Relaxed structures: BeAs2

The amount of Li in BeAs2 was varied, by putting it in place of one Be atom (site 1 of 2) in cells of 72, 48 and 24 atoms. In each cell the atoms and the lattice relaxed.

Li substituting for Be (site 1 of 2) in BeAs2 (C2/c), 4.17% Li, relaxed in r2SCAN:
72
Lattice="0.0038 10.7176 0.0011 8.0255 0.0037 7.9651 8.0139 -5.3568 -7.9609" pbc="T T T"
As 7.35 -0.533 -5.96
As 9.889 2.028 -5.978
As 7.352 4.563 -5.973
Be 11.346 -1.989 -4.581
Be 8.718 0.661 -4.575
Be 6.004 3.366 -4.582
As 11.326 3.42 -4.603
As 8.662 6.056 -4.565
As 6.011 -1.997 -4.534
Be 7.34 -3.361 -3.373
Be 4.66 -0.651 -3.377
As 10.016 -0.687 -3.364
As 7.354 2.012 -3.42
As 4.683 4.688 -3.402
Be 9.995 4.73 -3.4
As 8.536 -2.04 -1.985
As 6.018 0.536 -2.001
As 8.827 3.345 -2
As 3.218 3.356 -1.996
As 11.367 5.897 -1.993
As 6.011 6.154 -1.988
As 3.471 8.709 -1.994
As 11.301 0.729 -1.908
As 13.965 3.427 -1.915
As 10.031 -3.355 -0.57
Be 15.36 -3.348 -0.6
As 2.002 -0.667 -0.585
Be 7.362 -0.658 -0.607
As 4.683 2.009 -0.587
Be 9.995 1.99 -0.574
Be 2.02 4.713 -0.614
As 7.355 4.682 -0.588
Be 12.73 4.734 -0.573
Be 4.666 7.358 -0.599
As 12.681 -0.696 -0.535
As 15.386 2.022 -0.538
Be 11.374 -2.023 0.634
Be 3.327 0.676 0.58
As 8.679 0.669 0.595
Be 14.019 0.662 0.614
Be 6.033 3.341 0.575
As 0.666 3.366 0.565
As 11.365 3.352 0.566
As 3.345 6.035 0.578
Be 8.692 6.005 0.587
As 14.041 6.057 0.602
Be 0.692 8.723 0.601
As 6.014 8.713 0.567
As 12.574 -3.347 2.025
As 10.023 -0.797 1.999
As 4.669 -0.507 1.967
As 2.129 2.015 1.986
As 7.217 2.013 2.006
As 12.83 2.019 1.993
As 4.69 4.527 1.954
As 10.029 4.819 1.995
As 7.507 7.362 1.964
As 6.064 5.967 3.315
Be 6.03 0.655 3.388
As 11.366 0.673 3.401
As 8.711 3.331 3.418
Be 11.377 6.012 3.391
Be 8.668 8.723 3.39
As 4.68 2.013 4.549
As 7.372 -0.649 4.596
Be 10.066 2.002 4.586
Be 7.351 4.688 4.564
Li 4.706 7.348 4.606
As 10.023 7.373 4.551
As 8.719 0.837 5.974
As 6.141 3.358 5.974
As 8.68 5.91 5.97

Li substituting for Be (site 1 of 2) in BeAs2 (C2/c), 4.17% Li, relaxed in PBEsol:
72
Lattice="0.002 10.669 0.0018 7.9931 0.0029 7.9182 7.9795 -5.3344 -7.9115" pbc="T T T"
As 7.319 -0.515 -5.921
As 9.832 2.019 -5.939
As 7.318 4.524 -5.936
Be 5.979 3.349 -4.55
As 11.276 3.403 -4.556
As 5.982 -1.986 -4.495
Be 11.298 -1.982 -4.548
Be 8.682 0.656 -4.546
As 8.621 6.026 -4.528
Be 7.306 -3.346 -3.355
Be 4.639 -0.649 -3.355
As 7.325 1.999 -3.408
As 4.662 4.668 -3.389
Be 9.948 4.71 -3.375
As 9.974 -0.682 -3.35
As 8.485 -2.033 -1.973
As 5.992 0.515 -1.989
As 3.19 3.34 -1.983
As 8.803 3.329 -1.985
As 11.317 5.853 -1.98
As 5.983 6.141 -1.973
As 3.469 8.668 -1.978
As 11.255 0.745 -1.894
As 13.884 3.405 -1.904
As 9.988 -3.343 -0.557
Be 15.297 -3.334 -0.591
As 1.993 -0.663 -0.572
Be 7.332 -0.655 -0.604
As 4.661 1.995 -0.573
Be 9.951 1.986 -0.564
Be 2.01 4.692 -0.611
As 7.324 4.662 -0.574
Be 12.67 4.713 -0.566
Be 4.646 7.326 -0.59
As 12.627 -0.692 -0.518
As 15.316 2.008 -0.522
Be 11.323 -2.018 0.63
Be 3.311 0.674 0.579
As 8.642 0.663 0.583
Be 13.96 0.656 0.615
Be 6.009 3.32 0.569
As 11.319 3.338 0.556
As 0.665 3.354 0.552
As 3.329 6.006 0.569
Be 8.656 5.974 0.584
As 13.98 6.025 0.591
Be 0.686 8.683 0.595
As 5.991 8.675 0.557
As 4.669 4.486 1.94
As 12.509 -3.334 2.013
As 9.98 -0.81 1.989
As 4.649 -0.489 1.957
As 2.134 2.007 1.976
As 7.172 2.003 1.995
As 12.791 2.009 1.985
As 9.986 4.811 1.987
As 7.492 7.328 1.954
As 6.043 5.932 3.302
Be 6.005 0.65 3.369
As 11.32 0.665 3.391
As 8.675 3.313 3.41
Be 11.328 5.983 3.373
Be 8.63 8.682 3.374
As 4.663 2.002 4.512
Be 7.323 4.662 4.54
As 9.983 7.337 4.515
As 7.339 -0.645 4.562
Be 10.026 1.991 4.557
Li 4.69 7.308 4.563
As 8.683 0.848 5.939
As 6.13 3.343 5.942
As 8.642 5.867 5.935

Li substituting for Be (site 1 of 2) in BeAs2 (C2/c), 4.17% Li, relaxed in HSE06:
72
Lattice="0.012 10.6804 0 8.0009 0.009 7.9588 7.9978 -5.3312 -7.9667" pbc="T T T"
As 7.339 -0.527 -5.967
As 9.873 2.03 -5.983
As 7.345 4.557 -5.978
Be 11.321 -1.969 -4.592
Be 8.699 0.665 -4.586
Be 5.996 3.361 -4.594
As 11.314 3.405 -4.614
As 8.657 6.039 -4.575
As 6.004 -1.987 -4.542
Be 7.326 -3.348 -3.372
As 9.99 -0.678 -3.368
Be 4.653 -0.647 -3.378
As 7.338 2.012 -3.424
As 4.677 4.674 -3.403
Be 9.984 4.715 -3.401
As 8.518 -2.026 -1.99
As 6.006 0.543 -2.007
As 3.215 3.348 -1.998
As 8.811 3.338 -2.008
As 11.352 5.888 -2.005
As 6.004 6.134 -1.994
As 3.469 8.681 -2
As 11.271 0.736 -1.916
As 13.936 3.423 -1.927
As 10.012 -3.336 -0.58
Be 15.322 -3.325 -0.616
As 2 -0.663 -0.588
Be 7.343 -0.652 -0.613
As 4.676 2.008 -0.59
Be 9.969 1.985 -0.582
Be 2.015 4.698 -0.616
As 7.344 4.669 -0.595
Be 12.703 4.726 -0.584
Be 4.66 7.334 -0.607
As 12.653 -0.684 -0.545
As 15.356 2.033 -0.548
Be 11.346 -2.004 0.626
Be 3.323 0.676 0.58
As 8.653 0.677 0.591
Be 13.99 0.671 0.601
As 0.664 3.349 0.563
Be 6.021 3.338 0.575
As 11.338 3.348 0.555
As 3.339 6.017 0.574
Be 8.681 5.994 0.575
As 14.011 6.048 0.591
Be 0.698 8.694 0.601
As 6.003 8.686 0.558
As 12.542 -3.325 2.017
As 9.997 -0.783 1.991
As 4.658 -0.507 1.966
As 2.125 2.01 1.984
As 7.197 2.012 2.005
As 12.8 2.021 1.981
As 4.679 4.52 1.951
As 10.008 4.806 1.987
As 7.497 7.344 1.95
As 6.058 5.959 3.301
Be 6.011 0.658 3.383
As 11.339 0.682 3.386
As 8.691 3.328 3.407
Be 11.351 6.002 3.379
Be 8.654 8.703 3.375
As 4.665 2.012 4.547
As 9.999 7.356 4.545
As 7.349 -0.643 4.593
Be 10.04 2.001 4.584
Be 7.336 4.681 4.566
Li 4.699 7.313 4.617
As 8.693 0.835 5.965
As 6.122 3.353 5.967
As 8.659 5.9 5.964

Li substituting for Be (site 1 of 2) in BeAs2 (C2/c), 6.25% Li, relaxed in r2SCAN:
48
Lattice="-2.6907 -5.37 -7.9872 -2.6737 5.3564 -7.9838 10.6934 0.017 0.0085" pbc="T T T"
As 4.656 -0.797 -13.967
As -0.699 -0.512 -13.992
As -2.062 -1.959 -12.609
Be 3.301 -1.994 -12.567
Be 0.666 0.65 -12.571
As 5.985 0.689 -12.568
Be -3.382 -0.646 -11.387
As 2.006 -0.647 -11.362
As -0.679 2.017 -11.408
Be 4.684 1.995 -11.357
As 6.136 -2.011 -9.985
As -2.008 0.529 -9.992
As 3.353 0.825 -9.975
As 5.855 3.33 -9.977
As 0.784 3.353 -9.978
As 0.59 -1.942 -9.915
Be 7.306 -3.362 -8.558
As 4.674 -0.666 -8.566
Be -0.646 -0.631 -8.57
Be 1.985 2.005 -8.582
As 7.347 2.015 -8.563
Be 4.681 4.709 -8.597
As 2.01 -3.338 -8.539
As -0.689 4.665 -8.526
Be 0.634 -4.687 -7.403
As 5.986 -4.692 -7.394
As -2.015 -2.015 -7.426
Be 3.367 -2.016 -7.39
As 0.657 0.691 -7.389
Be 6.016 0.653 -7.392
Be -2.01 3.33 -7.377
As 3.332 3.364 -7.415
As -0.553 -3.349 -5.991
As 4.535 -3.341 -5.969
As 2.002 -0.824 -6.02
As 7.351 -0.534 -5.975
As -0.818 2.019 -5.978
As 4.826 2.015 -6.011
As 3.391 0.603 -4.666
Be 0.646 -1.992 -4.594
As 6.025 -2.022 -4.559
Be 8.706 0.667 -4.575
As -0.685 -0.69 -3.377
Be 4.671 -0.666 -3.394
Li 2.032 1.996 -3.356
As 7.344 2.021 -3.417
As 6.003 0.552 -1.999
As 0.601 0.723 -1.924

Li substituting for Be (site 1 of 2) in BeAs2 (C2/c), 6.25% Li, relaxed in PBEsol:
48
Lattice="-2.678 -5.3482 -7.9377 -2.6617 5.3325 -7.9326 10.6445 0.0164 0.0084" pbc="T T T"
As 4.635 -0.812 -13.879
As -0.696 -0.496 -13.902
As -2.051 -1.952 -12.512
Be 3.285 -1.988 -12.485
Be 0.662 0.647 -12.493
As 5.959 0.68 -12.48
Be -3.367 -0.644 -11.311
As 1.995 -0.642 -11.299
As -0.673 2.007 -11.346
Be 4.663 1.984 -11.29
As 6.123 -2.004 -9.92
As 0.565 -1.936 -9.858
As -1.999 0.512 -9.93
As 3.336 0.836 -9.911
As 0.796 3.339 -9.91
As 5.812 3.314 -9.916
As 1.996 -3.327 -8.478
Be 7.272 -3.344 -8.497
As 4.654 -0.662 -8.503
Be -0.649 -0.626 -8.514
Be 1.977 1.996 -8.523
As 7.312 2.004 -8.499
As -0.685 4.648 -8.46
Be 4.66 4.688 -8.545
Be 0.629 -4.666 -7.356
As 5.958 -4.676 -7.358
As -2.003 -2.004 -7.389
Be 3.352 -2.011 -7.35
As 0.652 0.685 -7.351
As 3.319 3.351 -7.376
Be 5.991 0.647 -7.345
Be -2.003 3.314 -7.331
As 1.991 -0.842 -5.987
As 4.823 2.006 -5.972
As -0.534 -3.335 -5.949
As 4.498 -3.329 -5.935
As 7.318 -0.517 -5.935
As -0.828 2.01 -5.938
Be 0.643 -1.983 -4.562
As 3.38 0.591 -4.633
As 5.996 -2.016 -4.522
Be 8.666 0.663 -4.546
As -0.682 -0.683 -3.363
Be 4.652 -0.67 -3.372
As 7.312 2.01 -3.405
Li 2.03 1.977 -3.349
As 5.973 0.534 -1.988
As 0.6 0.741 -1.911

Li substituting for Be (site 1 of 2) in BeAs2 (C2/c), 6.25% Li, relaxed in HSE06:
48
Lattice="-2.6846 -5.3466 -7.9869 -2.6542 5.3317 -7.987 10.6752 0.0303 -0.0025" pbc="T T T"
As 4.663 -0.783 -13.979
As -0.682 -0.511 -13.997
As -2.047 -1.955 -12.622
Be 3.31 -1.976 -12.588
Be 0.678 0.653 -12.578
As 5.991 0.698 -12.587
Be -3.363 -0.648 -11.383
As 2.015 -0.647 -11.366
As -0.667 2.008 -11.411
Be 4.692 1.996 -11.361
As 6.132 -1.995 -9.999
As -1.992 0.53 -9.998
As 3.357 0.823 -9.987
As 0.792 3.347 -9.992
As 5.863 3.328 -9.986
As 0.601 -1.934 -9.917
Be 7.291 -3.342 -8.564
As 4.674 -0.66 -8.579
Be -0.641 -0.629 -8.574
Be 1.991 2.002 -8.598
As 7.351 2.015 -8.575
Be 4.688 4.699 -8.604
As 2.019 -3.316 -8.539
As -0.673 4.643 -8.534
Be 0.636 -4.664 -7.406
As 5.972 -4.652 -7.393
As -2.01 -2.007 -7.428
Be 3.37 -1.997 -7.388
As 0.665 0.692 -7.397
Be 6.018 0.66 -7.409
Be -1.994 3.318 -7.382
As 3.334 3.356 -7.429
As -0.551 -3.332 -5.993
As 4.53 -3.319 -5.962
As 2.004 -0.812 -6.023
As 7.344 -0.522 -5.985
As -0.809 2.007 -5.98
As 4.828 2.015 -6.031
As 3.392 0.627 -4.684
Be 0.646 -1.978 -4.6
As 6.02 -1.998 -4.567
Be 8.695 0.673 -4.59
As -0.684 -0.691 -3.369
Be 4.663 -0.648 -3.396
As 7.337 2.023 -3.425
Li 2.028 1.981 -3.345
As 5.999 0.561 -2.008
As 0.596 0.729 -1.922

Li substituting for Be (site 1 of 2) in BeAs2 (C2/c), 12.5% Li, relaxed in r2SCAN:
24
Lattice="5.3101 -5.3175 -0.0109 5.3682 5.3756 -0.009 -2.6815 -0.0133 8.1173" pbc="T T T"
As 5.983 -1.951 0.549
Be 3.352 0.684 0.559
As 8.648 0.738 0.599
Be 6.047 3.335 0.597
As 4.668 -0.48 2.005
As 2.172 2.028 1.971
As 7.194 2.044 2.048
As 4.691 4.541 1.977
As 0.718 0.629 3.299
As 3.299 -1.936 3.373
Be 3.328 3.391 3.45
Be 6.025 0.683 3.466
As 4.669 2.037 4.625
Li 4.678 -3.376 4.717
Be 1.973 -0.634 4.666
As 7.332 -0.627 4.707
As 0.769 -2.001 6.071
As 3.335 0.564 6.05
As 3.246 -4.576 6.193
As 5.896 -1.917 6.157
Be 1.925 -3.348 7.527
Be 4.673 -0.596 7.497
As 2.03 2.014 7.514
As -0.689 -0.707 7.553

Li substituting for Be (site 1 of 2) in BeAs2 (C2/c), 12.5% Li, relaxed in PBEsol:
24
Lattice="5.2824 -5.2901 -0.0167 5.3423 5.3501 -0.0122 -2.6749 -0.0117 8.0734" pbc="T T T"
As 5.952 -1.933 0.531
Be 3.337 0.681 0.551
As 8.6 0.736 0.58
Be 6.017 3.315 0.585
As 4.643 -0.459 1.995
As 2.183 2.024 1.954
As 7.142 2.035 2.035
As 4.666 4.499 1.957
As 0.723 0.62 3.275
As 3.286 -1.929 3.37
Be 5.992 0.683 3.441
Be 3.309 3.381 3.429
Be 1.96 -0.633 4.638
As 4.643 2.03 4.583
Li 4.66 -3.382 4.679
As 7.288 -0.617 4.67
As 0.771 -1.986 6.037
As 3.311 0.551 6.008
As 5.836 -1.907 6.112
As 3.219 -4.529 6.161
Be 4.636 -0.586 7.449
Be 1.902 -3.32 7.492
As -0.691 -0.7 7.524
As 2.011 2.003 7.477

Li substituting for Be (site 1 of 2) in BeAs2 (C2/c), 12.5% Li, relaxed in HSE06:
24
Lattice="5.2951 -5.3116 -0.0165 5.3474 5.364 -0.0087 -2.6766 -0.0073 8.1089" pbc="T T T"
As 5.963 -1.951 0.551
Be 3.341 0.682 0.555
As 8.621 0.733 0.599
Be 6.023 3.326 0.593
As 4.651 -0.482 2.001
As 2.167 2.023 1.968
As 7.17 2.037 2.042
As 4.674 4.529 1.973
As 0.713 0.629 3.291
As 3.287 -1.934 3.369
Be 3.314 3.385 3.445
Be 6.001 0.682 3.46
As 4.65 2.036 4.621
Li 4.669 -3.377 4.708
Be 1.965 -0.633 4.66
As 7.305 -0.628 4.699
As 3.319 0.568 6.042
As 0.763 -1.993 6.065
As 5.865 -1.912 6.143
As 3.232 -4.564 6.179
Be 1.917 -3.336 7.515
As -0.69 -0.701 7.539
Be 4.652 -0.593 7.487
As 2.019 2.016 7.499
